Relaxed point defects in BeMgGe2As4 (I-4)

Each is one defect in a periodic cell, named by the atoms that it adds and removes. Nearby atoms may have rearranged, and its site needn't be the most stable one. Unless it was free, the lattice is the bulk crystal's, which may come from another functional.

One interstitial Ge atom (As24Be6Ge13Mg6, charge +2), loosely relaxed in r2SCAN:
49
Lattice="2.8174 -8.4523 -5.5889 2.8174 8.4523 -5.5889 8.4523 -2.8174 5.5889" pbc="T T T"
Be 5.681 0.026 -11.091
Mg 5.642 -2.826 -8.406
Ge 8.462 -0.03 -8.289
Mg 5.619 2.795 -8.344
As 7.149 -4.207 -6.893
As 4.135 -1.449 -6.906
As 7.177 1.438 -6.861
As 4.103 4.232 -6.882
As 9.744 -1.452 -6.825
Ge 5.632 -5.587 -5.586
Be 2.84 -2.818 -5.63
Be 8.408 -2.841 -5.571
Ge 5.641 -0.01 -5.604
Ge 11.25 -0.003 -5.551
Be 2.845 2.789 -5.622
Ge 5.62 5.645 -5.575
Be 8.42 2.806 -5.514
As 7.027 -7.167 -4.286
As 4.165 -4.132 -4.287
As 9.878 -4.142 -4.327
As 7.031 -1.555 -4.295
As 12.682 -1.536 -4.275
As 4.217 1.515 -4.321
As 9.853 1.546 -4.263
As 7.037 4.123 -4.269
As 4.247 7.179 -4.247
Mg 2.793 0.008 -2.868
Ge 5.565 -2.789 -2.812
Ge 11.291 -2.849 -2.775
Mg 8.481 -0.065 -2.847
Ge 5.586 2.844 -2.818
Mg 8.415 5.65 -2.778
Mg 8.283 -5.468 -2.597
As 6.982 1.432 -1.399
As 10.136 4.381 -1.385
As 9.975 -7.057 -1.325
As 4.267 -1.382 -1.35
As 9.994 -1.405 -1.33
As 6.774 -4.145 -1.203
As 1.359 1.322 -1.228
Ge 8.627 2.925 -0.159
Be 5.579 -0.095 -0.083
Ge 8.476 -2.821 -0.043
As 9.896 -4.357 1.224
As 7.062 -1.335 1.307
As 9.91 1.258 1.259
Ge 6.845 1.488 1.352
Ge 8.51 -5.615 2.766
Ge 8.547 -0.09 2.862

One interstitial Ge atom (As24Be6Ge13Mg6, charge +3, atomic moments summing to 0.6 μB), loosely relaxed in r2SCAN:
49
Lattice="2.8174 -8.4523 -5.5889 2.8174 8.4523 -5.5889 8.4523 -2.8174 5.5889" pbc="T T T"
Be 5.632 0.019 -11.145
Mg 5.644 -2.729 -8.433
Mg 5.599 2.768 -8.335
Ge 8.375 -0.072 -8.223
As 7.142 -4.279 -6.907
As 4.108 4.23 -6.888
As 4.14 -1.468 -6.846
As 9.78 -1.433 -6.846
As 7.161 1.448 -6.828
Ge 5.377 -5.637 -5.625
Be 8.455 -2.734 -5.557
Ge 5.643 -0.011 -5.575
Be 2.865 2.838 -5.584
Ge 11.26 0.029 -5.542
Ge 8.474 -5.707 -5.401
As 6.863 -7.254 -4.376
As 7.11 4.175 -4.356
As 4.094 -4.102 -4.262
As 9.977 -4.065 -4.301
As 7.017 -1.561 -4.277
As 12.666 -1.549 -4.279
As 4.205 1.504 -4.332
As 9.843 1.563 -4.265
As 4.267 7.201 -4.312
Ge 5.677 2.836 -2.977
Mg 8.55 -0.119 -2.882
Ge 5.579 -2.836 -2.811
Mg 2.781 0.022 -2.837
Mg 8.387 -5.665 -2.647
Ge 11.355 -2.765 -2.642
As 4.307 -1.379 -1.381
As 1.186 1.348 -1.371
As 7.028 1.442 -1.383
As 9.98 -7.041 -1.292
As 6.873 -4.207 -1.304
As 10.079 4.306 -1.35
As 9.989 -1.381 -1.243
Be 5.612 -0.11 -0.067
Be 5.662 -5.623 0.018
Be 11.229 -5.608 0.007
Ge 2.832 -2.797 -0.045
Ge 8.423 -2.809 -0.006
Ge 8.694 2.848 -0.018
As 9.857 -4.321 1.26
As 7.003 -1.27 1.268
As 9.954 1.255 1.339
Ge 8.499 -5.621 2.781
Mg 5.65 -2.795 2.796
Ge 8.403 0.016 2.763

One interstitial Ge atom (As24Be6Ge13Mg6, charge +1, atomic moments summing to 0.5 μB), loosely relaxed in r2SCAN:
49
Lattice="2.8174 -8.4523 -5.5889 2.8174 8.4523 -5.5889 8.4523 -2.8174 5.5889" pbc="T T T"
Mg 5.646 -2.819 -8.395
Mg 5.631 2.811 -8.356
Ge 8.472 -0.027 -8.306
As 7.15 -4.191 -6.88
As 4.116 -1.432 -6.922
As 7.173 1.427 -6.872
As 4.098 4.214 -6.88
As 9.748 -1.451 -6.836
Be 8.417 -2.809 -5.58
Ge 5.628 -0.01 -5.597
Ge 11.268 -0.007 -5.559
Be 2.839 2.795 -5.607
Ge 5.613 5.631 -5.572
Be 2.868 -8.429 -5.536
Ge 5.603 -5.535 -5.539
Be 8.426 2.804 -5.538
As 7.021 -7.174 -4.315
As 4.109 -4.065 -4.288
As 9.854 -4.088 -4.317
As 7.041 -1.547 -4.296
As 12.709 -1.533 -4.281
As 4.199 1.528 -4.315
As 9.848 1.534 -4.273
As 7.045 4.111 -4.273
As 4.238 7.18 -4.257
Ge 5.578 -2.8 -2.818
Ge 11.282 -2.814 -2.789
Mg 8.486 -0.065 -2.828
Mg 2.802 0.01 -2.833
Ge 5.575 2.852 -2.812
Mg 8.43 5.655 -2.793
Mg 8.321 -5.475 -2.655
As 6.971 1.428 -1.394
As 10.107 4.351 -1.385
As 9.975 -7.052 -1.329
As 4.283 -1.407 -1.335
As 9.994 -1.409 -1.302
As 6.808 -4.168 -1.227
As 1.365 1.36 -1.215
Be 11.284 -5.621 -0.055
Be 5.576 -0.113 -0.072
Ge 8.587 2.922 -0.092
Ge 8.506 -2.865 0.004
As 9.946 -4.399 1.257
As 7.069 -1.332 1.278
As 9.927 1.258 1.272
Ge 6.794 1.382 1.325
Ge 8.506 -5.633 2.765
Ge 8.56 -0.08 2.853

As in place of one Mg atom (As25Be6Ge12Mg5, charge +3), relaxed in r2SCAN:
48
Lattice="2.8174 -8.4523 -5.5889 2.8174 8.4523 -5.5889 8.4523 -2.8174 5.5889" pbc="T T T"
Mg 5.644 -2.831 -8.382
As 7.127 1.438 -6.951
As 4.118 4.181 -6.954
As 7.157 -4.203 -6.875
As 4.094 -1.483 -6.876
As 9.694 -1.389 -6.869
Ge 5.66 -5.702 -5.615
Be 8.437 -2.821 -5.581
Ge 5.528 -0.015 -5.579
As 9.946 -4.046 -4.363
As 7.118 -7.13 -4.3
As 4.21 -4.129 -4.251
As 6.985 -1.568 -4.34
As 12.695 -1.522 -4.261
As 4.189 1.521 -4.271
As 9.785 1.513 -4.333
As 7.053 4.107 -4.254
As 4.225 7.122 -4.309
Ge 5.678 -8.449 -2.89
As 2.813 -5.643 -2.817
Mg 8.513 -5.553 -2.84
Mg 2.8 -0.023 -2.786
Mg 8.409 -0.047 -2.83
Ge 5.62 2.8 -2.77
Ge 5.629 -2.79 -2.704
Ge 11.247 -2.84 -2.701
Mg 8.462 5.635 -2.743
As 10.01 -7.005 -1.351
As 6.951 -4.239 -1.313
As 9.946 -1.384 -1.303
As 4.359 -1.342 -1.276
As 1.288 1.387 -1.307
As 6.935 1.376 -1.313
As 10.031 4.202 -1.277
Ge 8.436 -8.361 -0.062
Be 11.194 -5.654 0.023
Be 5.617 -5.544 -0.011
Ge 2.901 -2.811 0.002
Ge 8.427 -2.798 0.015
Be 11.27 -0.078 -0.005
Be 0.087 -0.001 0.011
Be 5.682 0.008 0.027
Ge 8.48 2.778 -0.028
As 9.866 -4.33 1.276
As 7.027 -1.292 1.331
As 9.916 1.287 1.271
Ge 8.418 -5.613 2.7
Ge 8.488 -0.006 2.778

As in place of one Mg atom (As25Be6Ge12Mg5, charge +1), relaxed in r2SCAN:
48
Lattice="2.8174 -8.4523 -5.5889 2.8174 8.4523 -5.5889 8.4523 -2.8174 5.5889" pbc="T T T"
Mg 5.639 -2.834 -8.382
As 7.173 -4.214 -6.895
As 4.099 -1.453 -6.895
As 9.77 -1.443 -6.878
As 4.014 4.246 -6.89
As 7.228 1.318 -6.841
Be 2.867 -8.435 -5.574
Ge 5.651 -5.67 -5.629
Be 8.46 -2.818 -5.583
Ge 5.607 -0.041 -5.581
As 4.238 -4.07 -4.369
As 7.065 -7.163 -4.296
As 9.887 -4.083 -4.311
As 7.039 -1.557 -4.295
As 12.695 -1.506 -4.296
As 4.218 1.518 -4.304
As 9.832 1.53 -4.284
As 7.049 4.106 -4.305
As 4.215 7.153 -4.284
Ge 5.671 -8.49 -2.809
As 2.85 -5.616 -2.77
Mg 8.464 -5.604 -2.829
Ge 5.629 -2.825 -2.765
Ge 11.275 -2.811 -2.759
Mg 2.821 -0.006 -2.811
Mg 8.435 -0.016 -2.81
Ge 5.637 2.812 -2.797
As 9.978 -7.01 -1.335
As 6.925 -4.261 -1.305
As 4.344 -1.38 -1.304
As 9.966 -1.388 -1.309
As 1.291 1.382 -1.324
As 6.928 1.386 -1.312
As 9.989 4.27 -1.28
Ge 8.443 -8.397 -0.028
Be 5.64 -5.614 0.014
Be 11.214 -5.62 -0.014
Ge 2.824 -2.812 -0.013
Ge 8.435 -2.809 -0.011
Be 5.646 0.005 0.007
Be 11.249 -0.04 0.013
Ge 8.462 2.814 -0.017
As 9.863 -4.33 1.282
As 7.028 -1.288 1.297
As 9.885 1.288 1.286
Ge 8.427 -5.595 2.767
Mg 5.646 -2.827 2.785
Ge 8.457 0.003 2.788

As in place of one Be atom (As25Be5Ge12Mg6, charge +3), relaxed in r2SCAN:
48
Lattice="2.8174 -8.4523 -5.5889 2.8174 8.4523 -5.5889 8.4523 -2.8174 5.5889" pbc="T T T"
Mg 5.533 -2.876 -8.309
As 7.199 -4.181 -6.9
As 9.71 -1.43 -6.892
As 4.075 4.2 -6.887
As 4.098 -1.424 -6.849
As 7.154 1.441 -6.825
Be 2.824 -2.84 -5.585
Be 8.428 -2.783 -5.559
Ge 5.619 0.001 -5.556
Ge 5.695 -5.577 -5.543
As 7.072 -7.168 -4.302
As 4.217 -4.102 -4.298
As 9.831 -4.088 -4.298
As 7.04 -1.522 -4.275
As 9.831 1.511 -4.286
As 4.204 1.562 -4.284
As 7.062 4.082 -4.282
As 12.62 -1.408 -4.173
As 4.279 7.053 -4.167
Mg 2.898 -0.13 -2.894
Mg 8.463 -5.64 -2.797
Ge 5.651 -2.834 -2.787
Mg 8.448 -0.021 -2.791
Ge 5.631 2.817 -2.779
Ge 5.65 -8.355 -2.738
Mg 2.914 -5.569 -2.721
Ge 11.238 -2.88 -2.744
As 1.446 1.459 -1.463
As 9.848 4.163 -1.441
As 10.006 -7.034 -1.316
As 6.924 -4.272 -1.316
As 4.369 -1.406 -1.299
As 9.992 -1.385 -1.31
As 6.909 1.376 -1.318
Ge 8.408 -8.401 -0.076
Ge 2.868 -2.871 -0.06
Ge 8.453 -2.84 -0.056
Be 5.66 -5.62 0.022
As 0.01 0.004 -0.02
Be 5.636 -0.01 0.001
Be 11.26 -0.012 0.004
Ge 8.375 2.771 0.052
As 9.867 -4.364 1.238
As 7.05 -1.309 1.235
As 9.878 1.286 1.275
Ge 8.506 -5.667 2.734
Mg 5.572 -2.711 2.709
Ge 8.399 0.016 2.729

As in place of one Be atom (As25Be5Ge12Mg6, charge +1), loosely relaxed in r2SCAN:
48
Lattice="2.8174 -8.4523 -5.5889 2.8174 8.4523 -5.5889 8.4523 -2.8174 5.5889" pbc="T T T"
Ge 8.479 -0.033 -8.372
Mg 5.569 -2.875 -8.336
As 7.212 -4.168 -6.906
As 4.098 -1.39 -6.909
As 9.755 -1.398 -6.855
As 7.171 1.418 -6.94
As 4.103 4.164 -6.868
Ge 5.696 -5.585 -5.597
Be 2.834 -2.804 -5.601
Be 8.465 -2.78 -5.578
Ge 5.647 0.021 -5.617
Ge 11.156 0.121 -5.58
Be 2.808 2.799 -5.554
As 2.893 -8.421 -5.485
As 7.044 -7.196 -4.315
As 4.226 -4.099 -4.322
As 9.822 -4.095 -4.29
As 7.061 -1.512 -4.313
As 4.23 1.525 -4.292
As 9.76 1.598 -4.264
As 7.16 4.009 -4.29
As 12.453 -1.325 -4.186
As 4.423 6.854 -4.19
Mg 2.889 -0.098 -2.864
Mg 8.447 -5.664 -2.823
Mg 2.839 -5.604 -2.804
Ge 5.66 -2.819 -2.818
Mg 8.436 -0.006 -2.783
Ge 5.651 2.812 -2.793
Ge 11.18 -2.798 -2.739
As 1.445 1.509 -1.509
As 9.913 4.205 -1.388
As 9.967 -7.003 -1.28
As 6.935 -4.258 -1.337
As 4.368 -1.435 -1.31
As 9.934 -1.379 -1.251
As 6.902 1.38 -1.297
Be 5.659 -5.646 -0.051
Ge 2.945 -2.963 -0.027
Ge 8.417 -2.827 -0.001
Be 5.623 -0.013 -0.006
Ge 8.407 2.811 0.023
As 9.86 -4.365 1.27
As 6.993 -1.296 1.284
As 9.843 1.292 1.286
Ge 8.492 -5.663 2.788
Mg 5.578 -2.76 2.772
Ge 8.375 0.04 2.761

As in place of one Be atom (As25Be5Ge12Mg6, charge +2, atomic moments summing to 0.6 μB), relaxed in r2SCAN:
48
Lattice="2.8174 -8.4523 -5.5889 2.8174 8.4523 -5.5889 8.4523 -2.8174 5.5889" pbc="T T T"
Mg 5.541 -2.882 -8.314
As 7.212 -4.17 -6.899
As 4.097 -1.412 -6.867
As 9.744 -1.422 -6.872
As 7.17 1.427 -6.866
As 4.081 4.191 -6.88
As 2.843 -8.443 -5.583
Ge 5.701 -5.572 -5.567
Be 2.827 -2.823 -5.582
Be 8.452 -2.78 -5.565
Ge 5.634 0.008 -5.58
As 7.065 -7.174 -4.306
As 4.225 -4.098 -4.302
As 9.834 -4.095 -4.299
As 7.047 -1.522 -4.288
As 4.21 1.54 -4.293
As 9.814 1.526 -4.29
As 7.087 4.062 -4.293
As 12.561 -1.369 -4.152
As 4.342 6.972 -4.145
Mg 2.892 -0.11 -2.879
Mg 8.459 -5.645 -2.804
Ge 5.652 -2.826 -2.789
Mg 8.439 -0.013 -2.79
Ge 5.633 2.817 -2.793
Ge 5.668 -8.407 -2.75
Mg 2.895 -5.577 -2.738
Ge 11.215 -2.85 -2.739
As 1.466 1.51 -1.49
As 9.841 4.153 -1.45
As 9.996 -7.017 -1.303
As 6.928 -4.267 -1.317
As 4.359 -1.417 -1.296
As 9.962 -1.384 -1.288
As 6.886 1.366 -1.319
Ge 8.405 -8.388 -0.043
Be 5.659 -5.632 0.001
Ge 2.876 -2.898 -0.04
Ge 8.439 -2.833 -0.029
Be 5.626 -0.016 -0.001
Be 11.259 -0.016 0.011
Ge 8.378 2.779 0.013
As 9.86 -4.365 1.261
As 7.036 -1.296 1.26
As 9.863 1.298 1.262
Ge 8.488 -5.678 2.75
Mg 5.57 -2.732 2.718
Ge 8.406 0.039 2.739

Mg in place of one As atom (As23Be6Ge12Mg7, charge +1), loosely relaxed in r2SCAN:
48
Lattice="2.8174 -8.4523 -5.5889 2.8174 8.4523 -5.5889 8.4523 -2.8174 5.5889" pbc="T T T"
Mg 5.787 -2.869 -8.289
Ge 8.457 -0.074 -8.329
As 4.108 -1.448 -6.955
As 4.053 4.169 -6.961
As 7.388 -4.399 -6.903
As 9.797 -1.467 -6.886
As 7.186 1.409 -6.904
Ge 5.63 -5.645 -5.677
Be 2.862 -8.415 -5.579
Be 2.845 -2.812 -5.627
Ge 5.632 -0.057 -5.647
Ge 11.244 0.012 -5.552
Ge 5.545 5.553 -5.615
Be 8.537 -2.825 -5.529
As 4.184 1.49 -4.457
As 7.056 -7.167 -4.294
As 4.257 -4.108 -4.343
As 10.004 -4.131 -4.345
As 12.714 -1.493 -4.302
As 7.054 4.092 -4.345
As 4.222 7.151 -4.292
As 7.111 -1.451 -4.232
As 9.802 1.548 -4.238
Ge 5.826 2.477 -3.005
Mg 2.828 0.024 -2.88
Mg 2.866 -5.626 -2.812
Mg 8.528 -5.58 -2.804
Ge 5.674 -2.833 -2.825
Ge 11.28 -2.753 -2.804
Mg 8.111 0.394 -2.599
As 4.247 -1.485 -1.371
As 9.848 -1.296 -1.412
As 1.297 1.375 -1.353
As 9.968 -7.023 -1.29
As 6.93 -4.271 -1.339
As 10.087 4.314 -1.342
Mg 6.212 2.072 -0.378
Ge 8.477 -2.835 -0.102
Be 11.217 -0.024 -0.066
Ge 8.684 2.739 -0.097
Be 5.659 -5.637 -0.019
Be 5.25 -0.505 0.307
As 9.898 -4.339 1.227
As 7.111 -1.223 1.199
As 10.044 1.287 1.368
Ge 8.483 -5.593 2.747
Mg 5.673 -2.823 2.728
Ge 8.489 0.067 2.79

Mg in place of one As atom (As23Be6Ge12Mg7, charge -1), loosely relaxed in r2SCAN:
48
Lattice="2.8174 -8.4523 -5.5889 2.8174 8.4523 -5.5889 8.4523 -2.8174 5.5889" pbc="T T T"
Mg 5.763 -2.863 -8.317
Ge 8.439 0.038 -8.314
As 7.374 -4.361 -6.896
As 4.09 -1.45 -6.93
As 4.02 4.2 -6.926
As 9.721 -1.414 -6.848
As 7.114 1.436 -6.844
Ge 5.694 -5.668 -5.626
Be 2.829 -2.837 -5.607
Ge 5.58 -0.032 -5.595
Be 2.88 -8.379 -5.523
Be 8.496 -2.8 -5.503
Ge 11.173 0.039 -5.502
As 4.135 1.537 -4.41
As 7.027 4.206 -4.394
As 7.122 -7.25 -4.322
As 4.267 -4.132 -4.327
As 9.972 -4.126 -4.335
As 12.665 -1.478 -4.262
As 4.222 7.187 -4.266
As 7.083 -1.431 -4.189
As 9.691 1.55 -4.145
Ge 5.86 2.574 -3.076
Mg 2.824 -5.602 -2.778
Mg 8.492 -5.612 -2.834
Ge 5.638 -2.814 -2.796
Ge 11.227 -2.752 -2.763
Mg 2.807 0.034 -2.849
Mg 8.4 5.575 -2.723
Mg 7.918 0.399 -2.405
As 4.303 -1.385 -1.361
As 9.805 -1.282 -1.363
As 9.93 -7.027 -1.268
As 6.922 -4.277 -1.338
As 1.305 1.397 -1.303
As 10.109 4.363 -1.271
Mg 6.219 2.072 -0.514
Ge 2.746 -2.789 -0.094
Ge 8.676 2.766 -0.126
Be 5.614 -5.595 0.015
Ge 8.44 -2.836 -0.025
Be 11.178 -0.014 -0.04
Be 5.563 -0.276 0.072
As 9.886 -4.364 1.257
As 7.023 -1.391 1.374
As 9.964 1.275 1.39
Ge 8.432 -5.579 2.783
Ge 8.431 0.007 2.815

Mg in place of one Ge atom (As24Be6Ge11Mg7, charge -1, atomic moments summing to 0.6 μB), relaxed in r2SCAN:
48
Lattice="2.8174 -8.4523 -5.5889 2.8174 8.4523 -5.5889 8.4523 -2.8174 5.5889" pbc="T T T"
Be 5.639 0 -11.136
Mg 5.559 -2.761 -8.365
Mg 5.693 2.766 -8.322
As 7.129 -4.157 -6.895
As 3.964 -1.474 -6.869
As 9.719 -1.449 -6.891
As 7.305 1.456 -6.872
As 4.122 4.214 -6.878
Ge 5.632 -5.631 -5.617
Be 8.429 -2.842 -5.578
Ge 11.249 -0.051 -5.58
Mg 5.637 -0.007 -5.598
Be 2.807 2.871 -5.562
As 7.108 -7.165 -4.361
As 4.2 -4.143 -4.284
As 9.797 -4.129 -4.336
As 9.858 1.502 -4.259
As 4.135 1.62 -4.281
As 7.057 4.12 -4.287
As 4.239 7.181 -4.253
As 7.121 -1.627 -4.242
As 12.682 -1.551 -4.24
Ge 5.691 -8.381 -2.807
Mg 8.442 -5.652 -2.797
Ge 5.687 -2.864 -2.803
Ge 11.227 -2.892 -2.814
Mg 8.441 -0.053 -2.803
Mg 2.843 0.039 -2.816
Ge 5.551 2.864 -2.829
As 6.904 1.418 -1.373
As 9.938 -7.076 -1.29
As 6.956 -4.268 -1.256
As 4.378 -1.4 -1.34
As 10.029 -1.386 -1.288
As 1.269 1.369 -1.294
As 9.993 4.25 -1.285
Be 5.672 0.006 -0.054
Be 11.226 -5.695 -0.032
Be 5.684 -5.616 0.01
Ge 2.835 -2.791 -0.007
Ge 8.484 -2.809 -0.023
Ge 8.416 2.821 -0.038
As 9.893 -4.353 1.303
As 7.04 -1.294 1.277
As 9.843 1.323 1.284
Ge 8.47 -5.632 2.804
Mg 5.649 -2.815 2.793
Ge 8.448 -0.006 2.793

Be in place of one As atom (As23Be7Ge12Mg6, charge -1), loosely relaxed in r2SCAN:
48
Lattice="2.8174 -8.4523 -5.5889 2.8174 8.4523 -5.5889 8.4523 -2.8174 5.5889" pbc="T T T"
Be 5.647 -0.008 -11.149
Mg 5.824 -3 -8.287
As 4.131 -1.48 -6.945
As 9.737 -1.457 -6.878
As 7.167 1.411 -6.909
As 4.067 4.204 -6.94
As 7.502 -4.532 -6.8
Ge 5.679 -5.726 -5.625
Ge 5.616 -0.034 -5.63
Be 8.502 -2.785 -5.497
Ge 11.185 0.007 -5.531
As 7.123 -7.257 -4.359
As 4.264 -4.149 -4.363
As 4.185 1.536 -4.413
As 7.071 4.181 -4.421
As 9.908 -4.077 -4.269
As 12.686 -1.498 -4.285
As 4.204 7.118 -4.264
As 7.085 -1.443 -4.208
As 9.692 1.486 -4.152
Ge 5.898 2.586 -3.069
Mg 8.477 -5.655 -2.872
Mg 2.839 0.003 -2.875
Ge 5.661 -8.472 -2.794
Mg 2.842 -5.62 -2.806
Ge 5.641 -2.845 -2.825
Ge 11.267 -2.768 -2.772
Ge 11.22 2.834 -2.805
Mg 8.45 5.61 -2.798
Mg 7.902 0.287 -2.357
As 6.949 -4.288 -1.356
As 4.356 -1.385 -1.374
As 9.932 -7.05 -1.298
As 9.865 -1.307 -1.346
As 1.296 1.343 -1.335
As 9.998 4.274 -1.278
Be 6.422 1.942 -0.987
Ge 2.79 -2.787 -0.097
Be 5.723 -0.006 -0.149
Ge 8.39 2.795 -0.108
Be 11.272 -5.665 -0.035
Be 5.654 -5.636 -0.014
Ge 8.454 -2.838 -0.035
Be 11.202 0.031 -0.026
As 9.863 -4.382 1.262
As 7.008 -1.321 1.26
As 9.866 1.323 1.329
Ge 8.429 -0.026 2.781

Be in place of one As atom (As23Be7Ge12Mg6, charge -3), loosely relaxed in r2SCAN:
48
Lattice="2.8174 -8.4523 -5.5889 2.8174 8.4523 -5.5889 8.4523 -2.8174 5.5889" pbc="T T T"
Mg 5.609 -2.563 -8.553
Mg 5.689 2.806 -8.289
As 7.153 -3.972 -7.115
As 4.017 -1.433 -6.871
As 9.719 -1.421 -6.821
As 7.094 1.357 -6.757
As 4.098 4.213 -6.831
Ge 5.818 -5.612 -5.895
Be 8.418 -2.809 -5.569
Be 2.886 -8.394 -5.527
Ge 5.504 0.008 -5.502
Ge 11.206 -0.049 -5.477
Be 8.388 2.79 -5.498
As 4.299 -4.31 -4.396
As 7.049 4.146 -4.258
As 9.799 -4.123 -4.241
As 7.021 -1.513 -4.242
As 12.698 -1.521 -4.19
As 4.118 1.596 -4.226
As 4.452 7.396 -4.247
As 9.707 1.444 -4.09
Mg 8.307 -5.867 -2.969
Ge 5.638 -2.972 -2.869
Ge 11.17 -2.788 -2.761
Mg 2.799 -0.041 -2.8
Ge 5.939 -8.099 -2.69
Ge 5.677 2.808 -2.747
Ge 11.221 2.801 -2.717
Mg 8.441 5.625 -2.694
Mg 7.969 0.103 -2.405
As 4.385 -1.506 -1.43
As 1.266 1.406 -1.365
As 9.873 -7.08 -1.317
As 6.918 -4.422 -1.348
As 9.866 -1.35 -1.294
As 10.009 4.277 -1.189
Be 6.552 1.669 -1.061
Be 5.986 -0.338 -0.39
Ge 8.301 2.776 -0.112
Be 11.276 -5.784 -0.024
Ge 8.493 -2.969 -0.031
Ge 2.844 -2.761 0.027
Be 11.188 0.015 0.053
As 4.895 1.43 0.433
As 9.906 -4.492 1.306
As 7.054 -1.464 1.255
As 9.816 1.378 1.298
Ge 8.409 -0.01 2.735

Be in place of one As atom (As23Be7Ge12Mg6, charge -2, atomic moments summing to 0.5 μB), loosely relaxed in r2SCAN:
48
Lattice="2.8174 -8.4523 -5.5889 2.8174 8.4523 -5.5889 8.4523 -2.8174 5.5889" pbc="T T T"
Mg 5.626 -2.635 -8.497
Mg 5.678 2.819 -8.325
As 7.185 -4.049 -7.048
As 4.04 -1.415 -6.878
As 9.718 -1.407 -6.86
As 4.078 4.19 -6.857
As 7.132 1.391 -6.818
Ge 5.774 -5.632 -5.841
Be 2.865 -8.416 -5.554
Be 2.832 -2.932 -5.617
Be 8.435 -2.787 -5.558
Ge 5.555 0.014 -5.541
Ge 11.195 -0.027 -5.505
Be 8.411 2.79 -5.517
As 4.293 -4.269 -4.39
As 9.85 -4.077 -4.274
As 4.155 1.584 -4.259
As 7.053 4.133 -4.27
As 4.381 7.318 -4.28
As 7.042 -1.478 -4.219
As 12.699 -1.5 -4.233
As 9.706 1.459 -4.107
Mg 8.42 -5.746 -2.939
Ge 5.649 -2.95 -2.864
Ge 5.868 -8.198 -2.789
Ge 11.206 -2.755 -2.769
Mg 2.812 -0.048 -2.842
Ge 5.712 2.76 -2.765
Ge 11.224 2.802 -2.739
Mg 8.439 5.616 -2.711
Mg 7.974 0.159 -2.383
As 4.35 -1.522 -1.426
As 1.284 1.375 -1.375
As 9.9 -7.068 -1.312
As 6.924 -4.395 -1.347
As 9.868 -1.334 -1.294
As 9.998 4.256 -1.217
Be 6.504 1.711 -0.951
Be 5.867 -0.322 -0.304
Ge 8.337 2.762 -0.095
Ge 8.485 -2.946 -0.042
Ge 2.816 -2.811 0.005
Be 11.2 0.01 0.047
As 4.753 1.345 0.65
As 9.888 -4.474 1.287
As 7.054 -1.445 1.265
As 9.835 1.355 1.314
Ge 8.418 -0.016 2.751

Be in place of one Ge atom (As24Be7Ge11Mg6, charge -2), loosely relaxed in r2SCAN:
48
Lattice="2.8174 -8.4523 -5.5889 2.8174 8.4523 -5.5889 8.4523 -2.8174 5.5889" pbc="T T T"
Be 5.648 0.001 -11.134
Mg 5.563 -2.764 -8.297
Ge 8.433 0.046 -8.318
Mg 5.707 2.751 -8.289
As 7.169 -4.202 -6.902
As 9.753 -1.446 -6.891
As 4.11 4.2 -6.887
As 4.166 -1.325 -6.753
As 7.113 1.318 -6.756
Ge 5.633 -5.631 -5.599
Be 2.863 -2.803 -5.61
Be 5.637 -0.002 -5.586
Ge 11.274 -0.014 -5.578
Be 8.422 2.8 -5.619
Be 8.424 -2.796 -5.537
Be 2.836 2.785 -5.546
As 6.941 -1.484 -4.429
As 4.307 1.462 -4.437
As 7.053 -7.176 -4.296
As 4.193 -4.142 -4.267
As 9.85 -4.106 -4.287
As 9.843 1.527 -4.288
As 7.057 4.112 -4.288
As 12.7 -1.53 -4.245
As 4.22 7.155 -4.242
Mg 8.385 -0.075 -2.893
Mg 2.874 0.065 -2.885
Ge 5.565 2.79 -2.854
Mg 8.449 -5.643 -2.8
Ge 5.674 -2.791 -2.845
Ge 11.3 -2.87 -2.734
As 6.917 1.386 -1.359
As 9.985 -7.027 -1.293
As 6.906 -4.251 -1.317
As 4.342 -1.382 -1.342
As 9.968 -1.361 -1.339
As 1.299 1.36 -1.317
As 9.992 4.244 -1.288
Ge 2.817 -2.802 -0.003
Ge 8.456 -2.816 -0.041
Be 5.636 0.008 -0.022
Ge 8.433 2.806 -0.01
As 9.88 -4.342 1.284
As 7.033 -1.295 1.283
As 9.885 1.3 1.307
Ge 8.464 -5.635 2.801
Mg 5.648 -2.826 2.793
Ge 8.452 -0.003 2.8

Be in place of one Ge atom (As24Be7Ge11Mg6, charge -1, atomic moments summing to 0.6 μB), loosely relaxed in r2SCAN:
48
Lattice="2.8174 -8.4523 -5.5889 2.8174 8.4523 -5.5889 8.4523 -2.8174 5.5889" pbc="T T T"
Be 5.651 0.001 -11.141
Mg 5.556 -2.758 -8.29
Mg 5.712 2.744 -8.277
As 7.168 -4.205 -6.898
As 9.738 -1.432 -6.88
As 4.106 4.2 -6.877
As 4.136 -1.309 -6.729
As 7.14 1.297 -6.73
Ge 5.631 -5.633 -5.608
Be 2.856 -2.816 -5.612
Be 8.426 -2.799 -5.553
Be 5.637 -0.002 -5.608
Ge 11.279 -0.01 -5.585
Be 2.834 2.791 -5.553
As 6.955 -1.473 -4.42
As 4.301 1.454 -4.432
As 7.057 -7.17 -4.303
As 4.193 -4.15 -4.26
As 9.842 -4.115 -4.294
As 9.845 1.523 -4.284
As 7.057 4.12 -4.283
As 12.706 -1.525 -4.244
As 4.211 7.15 -4.241
Ge 5.67 -2.785 -2.857
Mg 8.396 -0.071 -2.881
Mg 2.871 0.061 -2.875
Ge 5.572 2.79 -2.867
Ge 5.618 -8.404 -2.762
Mg 8.444 -5.643 -2.798
Ge 11.298 -2.873 -2.768
As 9.986 -7.028 -1.294
As 6.9 -4.247 -1.314
As 4.345 -1.384 -1.335
As 9.984 -1.378 -1.321
As 1.294 1.361 -1.314
As 6.913 1.386 -1.349
As 9.996 4.247 -1.283
Be 5.608 -5.642 -0.033
Ge 2.818 -2.802 -0.008
Ge 8.451 -2.821 -0.041
Be 5.637 0.003 -0.025
Ge 8.438 2.805 -0.023
As 9.883 -4.341 1.289
As 7.033 -1.296 1.286
As 9.884 1.306 1.315
Ge 8.465 -5.632 2.792
Mg 5.646 -2.82 2.797
Ge 8.453 -0.005 2.795
